Relaxed structures from a DFT study of these cases:
- O on As's site with added H near the interface of Al2O3 on As-terminated In0.5Ga0.5As(001)
- O on As's site near the interface of Al2O3 on As-terminated In0.5Ga0.5As(001)

They can include metastable forms and reference structures, such as a clean host or a free molecule. Learned potentials proposed many of the starting structures, and made any amorphous part.

A periodic cell (Al58As55Ga24H5In24O82, charge +2), relaxed in r2SCAN:
248
Lattice="11.849 0 0 0 11.7451 0 -0.5169 -0.4714 31.2563" pbc="T T T"
As 0.885 0.714 0.211
As 4.125 4.712 0.226
As 8.091 7.739 0.249
As 7.952 2.064 0.269
As 10.618 4.827 0.408
H 5.234 5.731 0.435
As 0.643 6.491 0.515
As 3.432 9.336 0.641
As 9.573 9.694 0.641
In 11.774 2.741 1.547
In 5.763 8.718 1.542
Ga 2.61 11.457 1.59
Ga 8.5 -0.006 1.748
In 5.694 2.926 1.68
Ga 8.969 5.935 1.849
Ga 2.593 5.71 1.909
In 11.659 8.604 1.88
As 4.064 1.3 2.992
As 10.057 1.383 3.104
As 7.351 4.412 3.1
As 4.152 7.192 3.175
As 7.217 10.168 3.199
As 1.381 4.102 3.285
As 1.359 10.129 3.293
As 10.092 7.283 3.503
Ga 8.652 2.83 4.547
In 11.551 11.613 4.646
In 5.612 11.663 4.608
Ga 2.812 2.715 4.651
In 11.674 5.633 4.741
In 5.675 5.711 4.668
Ga 2.769 8.637 4.651
Ga 8.609 8.749 4.743
As 7.278 1.362 6.048
As 1.385 1.288 6.102
As 4.121 4.205 6.141
As 9.973 4.231 6.133
As 1.4 7.184 6.13
As 7.237 7.229 6.138
As 4.077 10.162 6.115
As 9.993 10.179 6.177
Ga 8.621 -0.086 7.55
In 11.627 2.77 7.538
Ga 2.734 5.703 7.547
In 5.718 2.77 7.599
Ga 8.624 5.757 7.555
In 5.667 8.716 7.594
In 11.62 8.657 7.57
Ga 2.712 11.585 7.591
As 10.025 1.316 9.018
As 1.342 4.271 9.014
As 4.046 7.21 9.003
As 9.984 7.215 9.044
As 7.278 10.199 9.045
As 4.091 1.313 9.064
As 7.284 4.288 9.054
As 1.349 10.13 9.068
Ga 8.696 2.808 10.431
In 5.633 5.771 10.446
In 11.601 -0.14 10.512
Ga 2.697 2.802 10.451
In 11.559 5.703 10.471
Ga 2.698 8.633 10.497
Ga 8.638 8.731 10.486
In 5.695 -0.126 10.552
As 4.015 4.321 11.932
As 1.272 7.173 11.948
As 7.201 7.262 11.909
As 4.112 10.074 11.946
As 1.326 1.393 11.951
As 7.353 1.409 11.964
As 10.016 4.191 11.982
As 10.003 10.175 12.018
Ga 8.476 5.657 13.202
Ga 2.754 -0.12 13.26
In 5.71 2.92 13.285
Ga 2.576 5.687 13.406
Ga 8.671 -0.041 13.457
In -0.195 2.833 13.545
In 11.515 8.585 13.452
In 5.708 8.695 13.521
O 7.203 4.452 14.146
As 4.155 1.331 14.721
H 7.789 3.881 14.663
As 1.331 10.231 14.709
As 9.776 7.006 14.813
As 3.904 7.192 14.797
As 7.354 10.273 14.887
As 10.113 1.354 15.124
As 1.358 4.259 15.089
Ga 8.727 8.736 16.242
Ga 2.776 8.919 16.193
In 5.559 -0.176 16.326
Ga 2.76 2.547 16.346
In 11.477 5.779 16.378
In -0.092 11.462 16.567
In 5.062 5.96 16.732
Ga 9.137 2.51 17.036
As 0.677 7.968 17.425
As 6.509 8.006 17.506
As 4.587 3.592 17.621
As 2.12 0.565 17.689
As 4.574 9.636 17.817
H 8.212 0.139 17.903
As 7.24 1.315 17.949
As 10.561 9.441 17.854
As 10.068 4.516 18.282
H 0.978 7.633 18.873
Al 3.083 3.949 19.405
O 1.475 4.663 19.741
O 9.684 -0.227 19.753
O 6.9 5.904 19.803
O 0.052 1.972 19.939
Al -0.079 3.751 19.907
Al 6.94 7.862 19.901
Al 1.614 1.035 20.001
Al 8.64 5.706 20
O 6.989 9.643 20.157
O 4.618 0.315 20.346
Al 7.5 1.766 20.438
O 2.831 2.429 20.406
O 8.807 7.482 20.381
Al 10.477 1.059 20.531
O 9.202 2.351 20.538
O 3.871 5.16 20.531
Al 8.411 10.671 20.515
O 6.046 2.787 20.743
Al 5.733 10.829 20.746
Al 4.48 1.906 20.845
Al 5.506 5.764 20.874
Al 2.183 5.836 21.034
O 7.225 0.14 21.086
O 5.492 7.534 21.081
O 1.173 -0.124 21.224
O 2.685 7.513 21.398
O 11.199 3.876 21.616
O 8.76 4.962 21.618
O 0.43 6.391 21.578
Al 9.894 8.232 21.656
O -0.258 8.892 21.815
O 9.182 9.856 21.876
Al 9.383 3.341 22.037
Al 4.177 8.32 22.032
O 4.795 10.025 22.065
O 10.56 0.77 22.301
Al 0.693 10.413 22.348
O 6.253 5.144 22.4
Al 1.129 7.862 22.369
O 4.348 2.678 22.522
Al 6.146 3.352 22.481
O 2.03 4.792 22.517
O 7.782 2.528 22.566
Al 0.222 5.023 22.652
Al 7.937 5.91 22.944
Al 2.744 3.296 22.985
O 9.319 7.162 22.985
O 1.984 9.405 23.011
Al 9.761 10.82 23.242
Al 11.432 1.871 23.386
O 1.265 2.462 23.396
Al 4.816 10.975 23.624
O 5.904 0.765 23.722
O 10.1 3.018 23.699
O 4.134 7.709 23.728
O 11.448 10.716 23.806
O 8.503 0.029 24.005
Al 7.496 1.482 24.001
O 1.258 7.307 24.072
O 3.561 0.513 24.163
O 7.119 7.087 24.215
O 6.137 3.151 24.304
O -0.374 5.177 24.334
O 8.317 4.851 24.394
O 6.172 10.04 24.408
Al 4.667 1.922 24.495
O 9.09 9.449 24.53
Al 8.841 7.725 24.623
Al 2.609 8.572 24.569
O 3.277 3.313 24.719
Al 5.429 7.188 24.802
Al 9.974 4.324 24.938
O 3.798 9.958 24.87
Al 7.758 10.468 24.996
O -0.038 1.375 25.05
Al 6.702 4.604 25.147
Al 1.504 2.351 25.31
O 5.155 5.483 25.297
Al 0.831 6.125 25.331
Al -0.126 -0.328 25.409
Al 3.044 -0.318 25.711
O 7.918 1.659 25.801
Al 3.647 4.639 25.892
O 9.606 6.942 25.94
O 1.376 10.717 25.93
O 2.478 5.883 25.952
Al 5.363 9.845 26.026
O 2.484 1.277 26.333
O 4.979 1.948 26.295
O 0.973 3.649 26.308
O 5.365 8.086 26.333
O 2.254 8.414 26.322
O 10.313 0.002 26.483
O 9.871 3.453 26.466
Al 9.554 1.653 26.607
O 7.153 10.253 26.625
Al 6.593 2.293 26.805
O 6.835 4.059 26.784
O 0.306 6.712 26.916
O 4.444 11.096 26.907
Al 10.584 7.541 27.259
O 11.161 9.237 27.261
Al 1.154 9.532 27.345
O 3.545 3.842 27.5
Al 2.154 6.962 27.5
Al 3.522 2.022 27.588
Al 1.113 3.641 28.039
Al 10.647 10.805 28.005
Al 5.226 7.602 28.066
O 3.856 6.502 28.249
Al 9.71 3.686 28.33
O 8.453 8.431 28.346
Al 7.727 9.99 28.289
O 9.407 1.905 28.378
Al 6.774 4.827 28.378
O 6.61 6.563 28.432
O 0.492 11.114 28.365
O 6.932 1.991 28.464
O 1.882 2.119 28.661
O 11.364 4.085 28.731
O 1.693 5.293 28.722
O 1.788 8.428 28.666
Al 4.777 11.195 28.679
O 8.483 4.894 28.775
O 10.356 6.737 28.846
O 4.716 9.137 28.803
O 9.08 11.088 28.754
O 4.487 1.316 28.933
Al 3.64 4.882 29.02
O 6.574 11.136 29.044
Al 8.459 6.837 29.108
Al 8.031 0.776 29.243
O 2.994 11.024 29.202
O 5.452 4.078 29.257
Al 1.564 0.437 29.367
Al -0.077 5.723 29.374
Al 3.067 9.26 29.597
Al 5.7 2.334 29.735
H 9.491 9.429 30.473

A periodic cell (Al58As55Ga24H5In24O82), relaxed in r2SCAN:
248
Lattice="11.849 0 0 0 11.7451 0 -0.5169 -0.4714 31.2563" pbc="T T T"
As 0.948 0.711 0.228
As 4.141 4.678 0.202
As 7.958 2.054 0.253
As 8.127 7.71 0.265
As 10.644 4.779 0.401
H 5.249 5.697 0.423
As 0.664 6.453 0.502
As 3.48 9.317 0.632
As 9.611 9.669 0.652
In 11.806 2.713 1.579
In 5.799 8.683 1.565
Ga 2.656 11.425 1.613
In 5.728 2.899 1.691
Ga 8.529 11.714 1.756
Ga 2.625 5.668 1.907
Ga 9.009 5.888 1.862
In 11.696 8.561 1.897
As 4.117 1.257 3.021
As 10.093 1.338 3.127
As 7.395 4.365 3.129
As 4.19 7.144 3.189
As 7.264 10.127 3.221
As 1.426 4.068 3.309
As 1.403 10.083 3.314
As 10.14 7.229 3.522
Ga 8.699 2.773 4.599
Ga 2.858 2.671 4.683
In 5.719 5.667 4.702
Ga 2.815 8.586 4.688
In 5.665 11.614 4.653
In 11.594 11.565 4.683
In 11.725 5.591 4.79
Ga 8.657 8.692 4.777
As 1.439 1.234 6.136
As 7.34 1.289 6.105
As 4.181 4.143 6.176
As 10.04 4.167 6.18
As 1.463 7.127 6.181
As 7.297 7.167 6.177
As 4.139 10.096 6.155
As 10.052 10.11 6.212
In 11.7 2.712 7.614
Ga 2.803 5.637 7.612
Ga 8.686 5.688 7.616
In 11.677 8.596 7.638
Ga 2.77 11.523 7.639
Ga 8.684 11.566 7.625
In 5.776 2.704 7.658
In 5.726 8.641 7.657
As 4.158 1.231 9.115
As 10.096 1.236 9.065
As 1.435 4.2 9.093
As 7.34 4.225 9.101
As 4.124 7.127 9.077
As 10.06 7.133 9.106
As 1.423 10.059 9.122
As 7.356 10.076 9.124
Ga 8.757 2.733 10.482
Ga 2.802 2.728 10.557
In 11.657 5.648 10.564
In 5.705 5.691 10.559
Ga 2.771 8.556 10.58
Ga 8.704 8.588 10.619
In 5.753 11.511 10.606
In 11.672 11.527 10.586
As 1.413 1.308 12.014
As 7.413 1.3 11.961
As 10.117 4.096 12.003
As 4.201 9.965 12.031
As 4.144 4.212 12.071
As 1.385 7.095 12.057
As 7.312 7.063 12.081
As 10.08 10.081 12.078
Ga 2.84 11.542 13.334
In 5.916 2.822 13.432
Ga 8.565 5.358 13.423
Ga 8.804 -0.045 13.501
In 11.606 8.522 13.548
In -0.166 2.701 13.609
Ga 2.698 5.607 13.553
In 5.78 8.549 13.631
O 7.558 3.99 14.372
As 4.219 1.272 14.787
As 1.41 10.195 14.814
As 9.849 6.928 14.878
As 7.426 10.228 14.878
As 4.088 7.003 15.01
As 9.988 1.447 15.146
As 1.355 4.207 15.156
Ga 8.151 3.351 16.114
Ga 8.784 8.704 16.271
Ga 2.862 8.822 16.285
In 5.677 -0.211 16.378
Ga 2.753 2.487 16.385
In -0.161 -0.19 16.561
In 11.493 5.745 16.552
H 7.302 4.761 16.703
In 5.541 5.704 16.861
H 8.541 0.749 17.491
As 0.74 7.968 17.489
As 7.271 1.561 17.64
As 6.584 8.023 17.559
As 2.078 0.559 17.762
As 4.505 3.453 17.793
As 10.617 9.453 17.86
As 4.658 9.63 17.878
As 9.963 4.537 18.309
H 1.024 7.681 18.951
Al 2.996 4 19.469
O 9.591 -0.159 19.68
O 1.41 4.726 19.77
O 6.899 5.945 19.849
Al -0.176 3.819 19.874
Al 6.933 7.897 19.947
O 0.003 2.022 19.954
Al 8.671 5.774 19.993
Al 1.57 1.105 20.066
Al 7.466 1.839 20.106
O 6.941 9.673 20.2
O 4.502 0.41 20.303
O 8.768 7.555 20.429
Al 10.394 1.12 20.465
O 9.123 2.397 20.514
Al 8.336 10.742 20.477
O 3.834 5.214 20.563
Al 5.621 10.885 20.599
Al 4.504 2.027 20.741
O 2.738 2.545 20.653
O 6.106 2.863 20.695
O 7.121 0.254 20.849
Al 5.491 5.795 20.896
Al 2.137 5.895 21.055
O 5.463 7.563 21.105
O 1.151 -0.071 21.271
O 2.639 7.573 21.411
O 11.163 3.889 21.62
O 8.76 5.015 21.628
O 0.394 6.435 21.616
Al 9.847 8.316 21.673
O -0.297 8.946 21.843
O 9.145 9.957 21.85
Al 9.337 3.369 22.023
Al 4.148 8.373 22.014
O 4.742 10.093 22.004
O 10.5 0.803 22.252
O 6.249 5.176 22.423
Al 1.083 7.903 22.396
Al 0.669 10.454 22.362
O 4.424 2.705 22.487
Al 6.189 3.373 22.457
O 2.002 4.811 22.512
Al 0.196 5.032 22.642
O 7.803 2.607 22.655
Al 2.724 3.241 22.744
Al 7.94 5.951 22.937
O 9.306 7.22 22.998
O 1.944 9.446 23.035
Al 9.752 10.939 23.186
Al 11.42 1.901 23.323
O 1.255 2.461 23.309
Al 4.807 11.023 23.571
O 5.903 0.79 23.732
O 10.099 3.038 23.689
O 4.113 7.76 23.717
O 11.421 10.793 23.8
O 8.483 0.079 24.002
Al 7.479 1.534 24.019
O 3.545 0.554 24.115
O 1.24 7.347 24.097
O 7.106 7.119 24.225
O 6.122 3.186 24.315
O -0.394 5.208 24.33
Al 4.648 1.978 24.433
O 8.32 4.904 24.404
O 6.151 10.057 24.363
O 9.078 9.492 24.514
O 3.239 3.331 24.616
Al 8.828 7.773 24.63
Al 2.595 8.61 24.563
Al 5.409 7.222 24.778
O 3.784 10.007 24.844
Al 9.965 4.332 24.911
Al 7.736 10.495 24.949
O -0.029 1.44 25.007
Al 6.688 4.655 25.115
Al 1.535 2.419 25.209
O 5.13 5.517 25.268
Al 0.83 6.124 25.325
Al -0.12 -0.249 25.389
Al 3.033 -0.266 25.667
O 7.907 1.693 25.816
Al 3.616 4.647 25.807
O 2.49 5.931 25.939
O 1.365 10.765 25.923
O 9.588 7.014 25.964
Al 5.339 9.883 25.983
O 0.997 3.71 26.245
O 2.467 1.329 26.284
O 4.955 1.989 26.261
O 5.344 8.125 26.312
O 2.26 8.469 26.324
O 10.334 0.064 26.482
O 9.87 3.486 26.458
Al 9.543 1.694 26.599
O 7.135 10.283 26.588
Al 6.566 2.349 26.778
O 6.824 4.113 26.76
O 0.316 6.736 26.916
O 4.427 11.135 26.88
Al 10.604 7.577 27.254
O 11.166 9.274 27.272
Al 1.158 9.582 27.34
O 3.533 3.879 27.449
Al 3.517 2.057 27.535
Al 2.168 7.01 27.476
Al 1.121 3.674 27.982
Al 5.227 7.642 28.044
Al 10.648 10.85 27.991
O 3.855 6.548 28.249
Al 9.709 3.725 28.314
Al 7.713 10.037 28.253
O 9.396 1.948 28.373
O 6.915 2.048 28.445
Al 6.771 4.866 28.353
O 6.608 6.602 28.419
O 8.424 8.481 28.377
O 0.492 11.156 28.368
O 1.872 2.151 28.625
Al 4.769 11.236 28.645
O 11.371 4.123 28.686
O 1.705 5.312 28.703
O 1.791 8.468 28.662
O 9.071 11.13 28.725
O 8.48 4.932 28.764
O 10.362 6.776 28.843
O 4.724 9.178 28.785
O 4.471 1.357 28.899
Al 3.636 4.91 28.976
O 6.566 11.191 29.004
Al 8.457 6.873 29.097
Al 8.017 0.82 29.21
O 5.439 4.121 29.226
O 2.999 11.054 29.199
Al -0.06 5.752 29.343
Al 1.576 0.476 29.356
Al 3.081 9.289 29.589
Al 5.678 2.375 29.714
H 9.521 9.406 30.48

A periodic cell (Al58As55Ga24H5In24O82, charge +2), relaxed in r2SCAN:
248
Lattice="11.849 0 0 0 11.7451 0 -0.5169 -0.4714 31.2563" pbc="T T T"
As 0.916 0.728 0.236
As 4.145 4.725 0.231
As 7.955 2.075 0.256
As 8.122 7.752 0.268
As 10.663 4.867 0.423
H 5.254 5.75 0.412
As 0.688 6.527 0.517
As 3.472 9.359 0.648
As 9.608 9.711 0.644
In 5.806 8.738 1.542
In 11.816 2.771 1.551
Ga 2.657 11.48 1.6
Ga 8.532 0.019 1.746
In 5.734 2.954 1.687
Ga 2.634 5.736 1.918
Ga 9.015 5.964 1.872
In 11.702 8.636 1.888
As 4.114 1.32 3.01
As 10.098 1.407 3.105
As 7.402 4.436 3.114
As 4.201 7.216 3.184
As 7.261 10.188 3.208
As 1.427 4.125 3.297
As 1.411 10.151 3.31
As 10.149 7.311 3.523
In 5.666 -0.065 4.625
Ga 8.709 2.857 4.557
Ga 2.862 2.739 4.662
In 5.731 5.741 4.679
Ga 2.827 8.66 4.666
In 11.604 11.647 4.651
In 11.735 5.662 4.759
Ga 8.664 8.782 4.755
As 1.443 1.309 6.124
As 7.335 1.392 6.055
As 4.141 10.175 6.144
As 4.182 4.225 6.151
As 10.048 4.247 6.155
As 1.474 7.2 6.155
As 7.299 7.256 6.154
As 10.055 10.212 6.19
Ga 8.689 -0.038 7.553
In 5.77 2.783 7.612
In 11.706 2.795 7.579
Ga 2.818 5.723 7.574
Ga 8.695 5.782 7.557
In 5.731 8.726 7.63
In 11.694 8.69 7.572
Ga 2.776 11.605 7.615
As 10.062 7.237 9.043
As 7.336 10.26 9.043
As 4.161 1.329 9.099
As 10.084 1.35 9.052
As 1.467 4.267 9.061
As 7.34 4.316 9.051
As 4.141 7.195 9.059
As 1.422 10.143 9.092
Ga 8.72 2.846 10.438
Ga 8.731 8.808 10.437
In -0.173 -0.112 10.528
Ga 2.827 2.814 10.549
In 5.707 5.725 10.522
In 11.673 5.734 10.451
Ga 2.778 8.635 10.517
In 5.762 -0.094 10.6
As 7.273 7.351 11.868
As 1.392 1.408 11.989
As 7.434 1.435 12.017
As 10.111 4.196 11.981
As 1.377 7.16 11.975
As 4.185 10.071 11.972
As 10.093 10.169 12.017
As 4.207 4.255 12.114
Ga 8.978 6.077 12.93
Ga 2.786 -0.153 13.278
Ga 2.664 5.657 13.45
Ga 8.79 -0.034 13.462
In -0.189 8.635 13.461
In 5.827 2.738 13.591
In -0.154 2.8 13.613
In 5.777 8.707 13.58
H 7.948 4.215 14.72
As 4.126 1.227 14.823
As 3.982 7.164 14.833
As 1.388 10.256 14.779
As 9.921 7.094 14.867
As 7.394 10.322 14.899
As 10.118 1.327 15.125
As 1.381 4.269 15.13
O 7.388 3.638 15.259
Ga 2.811 8.876 16.222
Ga 8.754 8.799 16.261
In 5.571 -0.23 16.428
Ga 2.736 2.532 16.391
Ga 8.59 2.734 16.504
In 11.492 5.734 16.501
In -0.119 11.492 16.599
In 5.112 5.903 16.791
As 0.716 7.951 17.453
As 6.557 7.975 17.511
As 2.101 0.555 17.731
As 4.559 3.55 17.678
H 8.32 0.253 17.844
As 7.223 1.302 17.894
As 10.597 9.434 17.887
As 4.593 9.553 17.856
As 9.92 4.467 18.216
H 1.041 7.68 18.907
Al 3.015 3.94 19.421
O 9.634 -0.255 19.742
O 1.403 4.655 19.723
O 6.853 5.906 19.815
O -0.005 1.963 19.931
Al -0.175 3.745 19.85
Al 6.907 7.853 19.921
Al 1.563 1.046 20.03
Al 8.606 5.709 19.973
O 6.943 9.634 20.168
O 4.565 0.318 20.327
Al 7.449 1.761 20.352
O 8.763 7.484 20.391
Al 10.414 1.049 20.507
O 9.141 2.337 20.522
O 2.775 2.438 20.457
O 3.813 5.162 20.527
Al 8.36 10.663 20.521
O 6.019 2.781 20.734
Al 5.677 10.827 20.724
Al 4.445 1.909 20.836
Al 5.456 5.76 20.88
O 7.171 0.149 21.041
Al 2.122 5.836 21.024
O 5.443 7.53 21.084
O 1.141 -0.123 21.245
O 2.635 7.51 21.398
O 11.136 3.881 21.574
O 8.715 4.96 21.598
O 0.381 6.393 21.579
Al 9.854 8.229 21.66
O -0.299 8.893 21.826
O 9.136 9.851 21.88
Al 9.334 3.335 22.016
Al 4.128 8.32 22.03
O 4.749 10.028 22.057
O 10.512 0.753 22.282
O 6.211 5.136 22.401
Al 1.085 7.855 22.379
Al 0.66 10.408 22.355
O 4.326 2.669 22.519
Al 6.124 3.342 22.477
O 1.975 4.776 22.497
O 7.756 2.539 22.59
Al 0.167 5.005 22.626
Al 2.702 3.277 22.945
Al 7.905 5.902 22.929
O 9.289 7.152 22.986
O 1.948 9.399 23.017
Al 9.729 10.82 23.235
Al 11.395 1.848 23.368
O 1.227 2.442 23.375
Al 4.784 10.972 23.619
O 5.873 0.759 23.72
O 10.079 3.012 23.673
O 4.097 7.707 23.726
O 11.415 10.721 23.809
O 8.469 0.02 24.004
Al 7.465 1.474 23.997
O 1.225 7.302 24.08
O 3.528 0.509 24.155
O 7.086 7.076 24.212
O 6.096 3.15 24.306
O 11.44 5.169 24.318
O 8.289 4.846 24.383
O 6.138 10.031 24.402
Al 4.632 1.923 24.481
O 9.059 9.439 24.529
Al 8.809 7.714 24.623
Al 2.576 8.565 24.572
O 3.23 3.31 24.696
Al 5.396 7.183 24.794
Al 9.944 4.309 24.914
O 3.764 9.955 24.869
O -0.077 1.379 25.046
Al 7.726 10.455 24.99
Al 6.672 4.607 25.134
Al 1.474 2.356 25.289
O 5.121 5.479 25.291
Al 0.803 6.101 25.324
Al -0.154 -0.324 25.409
Al 3.013 -0.317 25.705
O 7.889 1.656 25.795
Al 3.614 4.63 25.873
O 2.455 5.883 25.948
O 1.345 10.72 25.939
O 9.57 6.943 25.95
Al 5.329 9.84 26.021
O 2.45 1.281 26.321
O 4.944 1.952 26.286
O 0.945 3.658 26.292
O 5.337 8.08 26.328
O 2.226 8.417 26.328
O 9.846 3.447 26.448
O 10.286 -0.005 26.483
Al 9.528 1.646 26.593
O 7.121 10.246 26.622
Al 6.562 2.299 26.789
O 6.814 4.065 26.774
O 0.284 6.7 26.91
O 4.416 11.099 26.9
Al 10.569 7.531 27.255
O 11.138 9.229 27.267
Al 1.129 9.532 27.352
O 3.513 3.84 27.488
Al 2.13 6.961 27.493
Al 3.494 2.02 27.575
Al 1.088 3.64 28.025
Al 10.617 10.798 28.002
Al 5.204 7.598 28.061
O 3.831 6.502 28.248
Al 9.686 3.686 28.303
Al 7.694 9.992 28.287
O 9.38 1.907 28.364
O 6.903 1.991 28.449
Al 6.753 4.825 28.37
O 6.588 6.561 28.442
O 8.418 8.436 28.366
O 0.458 11.111 28.379
O 1.852 2.116 28.651
O 11.337 4.082 28.72
O 1.671 5.281 28.724
O 1.765 8.424 28.672
Al 4.751 11.197 28.67
O 8.462 4.888 28.776
O 10.336 6.736 28.848
O 4.698 9.136 28.793
O 9.051 11.089 28.751
O 4.456 1.317 28.927
Al 3.614 4.879 29.008
O 6.546 11.144 29.04
Al 8.44 6.837 29.109
Al 8.007 0.781 29.226
O 5.426 4.074 29.242
O 2.967 11.019 29.191
Al 1.543 0.437 29.362
Al -0.102 5.714 29.38
Al 3.052 9.257 29.591
Al 5.675 2.333 29.721
H 9.521 9.433 30.473

A periodic cell (Al58As55Ga24H5In24O82, charge +2), relaxed in r2SCAN:
248
Lattice="11.849 0 0 0 11.7451 0 -0.5169 -0.4714 31.2563" pbc="T T T"
As 0.924 0.715 0.238
As 4.145 4.708 0.224
As 7.96 2.07 0.259
As 8.129 7.738 0.269
As 10.664 4.843 0.42
H 5.254 5.732 0.413
As 0.687 6.506 0.516
As 3.479 9.341 0.644
As 9.616 9.698 0.644
In 5.812 8.719 1.542
In 11.819 2.752 1.555
Ga 2.661 11.458 1.601
Ga 8.537 0.002 1.744
In 5.737 2.935 1.687
Ga 2.637 5.713 1.915
Ga 9.02 5.941 1.869
In 11.707 8.614 1.888
As 4.122 1.294 3.01
As 10.103 1.384 3.108
As 7.407 4.413 3.116
As 4.209 7.19 3.181
As 7.271 10.165 3.207
As 1.434 4.101 3.298
As 1.417 10.126 3.311
As 10.154 7.285 3.521
Ga 8.714 2.829 4.561
In 5.674 11.654 4.625
Ga 2.869 2.711 4.661
In 5.737 5.716 4.683
Ga 2.836 8.631 4.665
In 11.609 11.62 4.652
In 11.741 5.637 4.759
Ga 8.671 8.755 4.755
As 1.452 1.278 6.125
As 7.345 1.356 6.061
As 4.153 10.142 6.142
As 4.194 4.19 6.151
As 10.057 4.217 6.156
As 1.486 7.167 6.155
As 7.312 7.228 6.157
As 10.065 10.179 6.192
Ga 8.699 -0.077 7.56
In 5.78 2.748 7.617
In 11.716 2.765 7.58
Ga 2.828 5.683 7.573
Ga 8.709 5.751 7.561
In 5.744 8.695 7.633
In 11.709 8.659 7.572
Ga 2.786 11.568 7.61
As 7.352 4.284 9.048
As 10.089 7.2 9.046
As 4.168 1.283 9.098
As 10.096 1.315 9.05
As 1.481 4.229 9.067
As 4.155 7.155 9.054
As 1.441 10.104 9.095
As 7.353 10.215 9.058
Ga 8.736 2.816 10.433
Ga 8.751 8.751 10.448
In -0.158 -0.148 10.522
In -0.151 5.701 10.465
In 5.711 5.681 10.523
Ga 2.798 8.589 10.516
In 5.77 -0.135 10.603
Ga 2.831 2.76 10.551
As 7.305 7.274 11.874
As 1.399 1.359 12.004
As 7.424 1.42 11.997
As 10.137 4.16 11.968
As 1.413 7.121 11.998
As 4.207 10.01 11.979
As 10.111 10.135 12.011
As 4.213 4.198 12.106
Ga 8.947 5.956 13.001
Ga 2.805 11.534 13.273
Ga 8.8 -0.038 13.411
Ga 2.702 5.604 13.463
In -0.176 8.595 13.456
In -0.151 2.777 13.612
In 5.889 2.767 13.61
In 5.822 8.641 13.561
As 4.16 1.18 14.78
As 1.429 10.186 14.783
As 4.132 7.015 14.879
As 9.961 7.047 14.863
As 7.429 10.302 14.851
As 10.019 1.386 15.091
As 1.404 4.211 15.161
O 6.993 3.83 15.274
In 5.391 5.051 16.163
Ga 2.857 8.765 16.235
Ga 8.857 8.821 16.183
Ga 8.292 2.862 16.282
Ga 2.721 2.373 16.377
In 5.615 11.492 16.401
In 11.502 5.696 16.533
In -0.158 11.493 16.548
H 6.275 6.74 17.124
As 0.737 7.925 17.461
As 6.696 8.16 17.555
H 8.464 0.387 17.73
As 2.056 0.45 17.749
As 7.259 1.303 17.845
As 4.514 3.268 17.779
As 4.597 9.545 17.846
As 10.621 9.428 17.863
As 9.876 4.489 18.223
H 1.043 7.682 18.925
Al 2.976 3.956 19.417
O 9.628 -0.241 19.736
O 1.375 4.679 19.713
Al -0.212 3.771 19.842
O 6.845 5.959 19.793
O -0.019 1.985 19.918
Al 1.542 1.06 20.033
Al 8.607 5.743 19.969
Al 6.916 7.881 19.97
O 6.935 9.665 20.183
O 4.565 0.344 20.309
Al 7.448 1.779 20.303
O 8.752 7.517 20.419
Al 10.405 1.067 20.502
O 9.131 2.353 20.522
O 2.744 2.454 20.466
O 3.8 5.19 20.485
Al 8.358 10.69 20.532
O 6.034 2.803 20.715
Al 5.676 10.865 20.738
Al 4.444 1.947 20.788
Al 5.445 5.783 20.858
O 7.171 0.185 21.033
Al 2.109 5.859 21.012
O 5.435 7.554 21.091
O 1.124 -0.101 21.254
O 2.63 7.529 21.398
O 11.125 3.896 21.574
O 8.702 4.982 21.593
O 0.375 6.411 21.582
Al 9.852 8.251 21.682
O -0.302 8.91 21.834
O 9.133 9.876 21.888
Al 9.321 3.355 22.016
Al 4.117 8.346 22.034
O 4.742 10.055 22.058
O 10.501 0.77 22.281
O 6.2 5.156 22.38
Al 1.081 7.87 22.384
Al 0.656 10.424 22.362
O 4.328 2.691 22.487
Al 6.121 3.359 22.464
O 1.976 4.789 22.479
O 7.754 2.569 22.606
Al 0.166 5.015 22.623
Al 2.701 3.283 22.919
Al 7.897 5.92 22.928
O 9.289 7.165 22.997
O 1.949 9.414 23.017
Al 9.73 10.85 23.237
Al 11.39 1.868 23.363
O 1.221 2.463 23.366
Al 4.78 10.993 23.622
O 5.869 0.778 23.719
O 10.075 3.031 23.673
O 4.092 7.727 23.727
O 11.413 10.74 23.813
O 8.464 0.037 24.008
Al 7.461 1.493 23.997
O 1.223 7.32 24.084
O 3.524 0.529 24.153
O 7.08 7.094 24.207
O 6.079 3.173 24.299
O 11.44 5.183 24.315
O 8.282 4.865 24.383
O 6.134 10.051 24.403
Al 4.629 1.943 24.477
O 9.056 9.453 24.533
Al 8.804 7.729 24.631
Al 2.573 8.582 24.575
O 3.229 3.323 24.679
Al 5.391 7.198 24.792
Al 9.94 4.327 24.912
O 3.761 9.974 24.869
O -0.076 1.397 25.04
Al 7.723 10.47 24.991
Al 6.665 4.619 25.133
Al 1.475 2.375 25.278
O 5.117 5.496 25.29
Al 0.802 6.113 25.324
Al -0.152 -0.303 25.411
Al 3.01 -0.299 25.704
O 7.884 1.675 25.795
Al 3.609 4.641 25.864
O 2.455 5.899 25.945
O 1.344 10.735 25.938
O 9.566 6.955 25.956
Al 5.325 9.856 26.022
O 2.446 1.3 26.316
O 4.941 1.966 26.284
O 0.95 3.676 26.285
O 5.334 8.096 26.325
O 2.228 8.433 26.33
O 9.845 3.463 26.447
O 10.286 0.015 26.483
Al 9.523 1.664 26.592
O 7.118 10.258 26.623
Al 6.557 2.312 26.793
O 6.809 4.077 26.772
O 0.284 6.713 26.91
O 4.413 11.115 26.9
Al 10.569 7.544 27.257
O 11.137 9.243 27.269
Al 1.128 9.546 27.353
O 3.511 3.853 27.482
Al 2.13 6.974 27.492
Al 3.492 2.034 27.572
Al 1.089 3.652 28.019
Al 10.617 10.814 28.002
Al 5.204 7.611 28.058
O 3.831 6.515 28.248
Al 9.686 3.699 28.304
Al 7.694 10.004 28.287
O 9.377 1.921 28.364
Al 6.753 4.839 28.368
O 6.588 6.575 28.438
O 8.418 8.448 28.369
O 0.459 11.126 28.376
O 6.9 2.005 28.453
O 1.851 2.128 28.649
O 11.339 4.095 28.714
O 1.673 5.294 28.72
O 1.764 8.437 28.672
O 9.051 11.101 28.75
Al 4.75 11.21 28.67
O 8.461 4.901 28.774
O 10.338 6.747 28.85
O 4.699 9.15 28.79
O 4.454 1.33 28.926
Al 3.614 4.89 29.003
O 6.546 11.157 29.039
Al 8.441 6.847 29.108
Al 8.005 0.792 29.225
O 5.426 4.088 29.238
O 2.969 11.029 29.196
Al 1.545 0.447 29.363
Al -0.097 5.725 29.375
Al 3.054 9.265 29.591
Al 5.671 2.347 29.724
H 9.531 9.42 30.473
